Relaxed structures: In0.75Al0.25As/In0.75Al0.25As0.375P0.625 on InP(001)

Each layer is strained to the substrate's lattice, and an alloy is one quasirandom cell.

A superlattice of the two layers (Al12As35In36P13), relaxed in r2SCAN:
96
Lattice="8.3226 0 0 0 8.3226 0 0 0 35.6495" pbc="T T T"
In 4.146 0.015 0.62
In 0.008 0.027 0.748
Al 4.138 4.155 0.682
In 0.017 4.149 0.838
As 6.192 0.019 2.231
As 6.088 4.142 2.176
As 2.232 4.178 2.23
As 2.125 8.309 2.269
In 2.163 2.092 3.798
In 6.158 2.097 3.793
In 2.163 6.232 3.85
In 6.163 6.227 3.761
As 8.318 2.09 5.237
As 8.292 6.237 5.269
As 4.164 2.08 5.487
As 4.202 6.244 5.513
Al 4.183 0.016 6.843
In 8.29 0.019 6.82
Al 4.183 4.146 6.842
In 8.291 4.146 6.82
As 2.182 0 8.237
As 2.174 4.162 8.227
As 6.127 0.103 8.339
As 6.138 4.06 8.329
In 2.136 2.087 9.806
Al 6.186 2.087 9.804
In 2.143 6.236 9.8
In 6.185 6.238 9.799
As 8.221 2.06 11.181
As 0.003 6.266 11.272
As 4.267 2.161 11.354
As 4.164 6.162 11.448
In 8.306 0.025 12.838
Al 4.185 4.141 12.82
In 8.299 4.14 12.764
In 4.179 0.022 12.896
As 2.165 4.131 14.209
As 6.158 4.168 14.268
As 2.062 0.016 14.426
As 6.263 8.313 14.461
In 6.239 2.144 15.913
In 2.089 2.156 15.916
In 2.088 6.155 15.873
In 6.241 6.172 15.951
As 4.168 2.201 17.484
As 8.322 2.217 17.482
As 0.031 6.104 17.499
As 4.135 6.116 17.497
In 0.032 0.009 18.896
In 4.138 0.005 18.895
Al 4.192 4.148 18.959
Al 8.299 4.148 18.984
P 6.231 4.169 20.24
As 2.099 4.06 20.332
As 6.239 8.298 20.401
As 2.093 0.097 20.495
In 6.201 2.153 21.818
Al 2.136 2.117 21.873
In 2.123 6.2 21.875
In 6.202 6.15 21.87
As 0.09 2.103 23.242
P 4.077 2.104 23.255
As 0.006 6.22 23.385
P 4.158 6.218 23.387
In 4.163 0.036 24.786
In 4.125 4.121 24.823
In 8.315 0.045 24.86
In 0.034 4.113 24.894
P 6.222 0.009 26.303
P 6.226 4.148 26.254
As 2.097 0.105 26.426
P 2.096 4.051 26.369
In 6.238 2.107 27.745
In 6.239 6.212 27.746
Al 2.086 2.165 27.798
In 2.082 6.164 27.789
P 0.088 2.19 29.135
P 4.073 2.2 29.123
P 4.166 6.136 29.237
P 8.319 6.145 29.251
In 4.121 0.04 30.505
Al 4.183 4.131 30.525
Al 8.302 4.13 30.54
In 0.05 0.041 30.565
P 6.231 4.126 31.786
As 2.093 4.057 31.893
As 6.218 0.014 32.019
As 2.119 0.101 32.156
In 6.186 2.185 33.448
In 6.183 6.122 33.394
Al 2.146 2.163 33.481
In 2.133 6.159 33.469
As 0.097 2.129 34.843
P 4.065 2.225 34.908
As 8.299 6.211 34.917
P 4.177 6.107 34.974
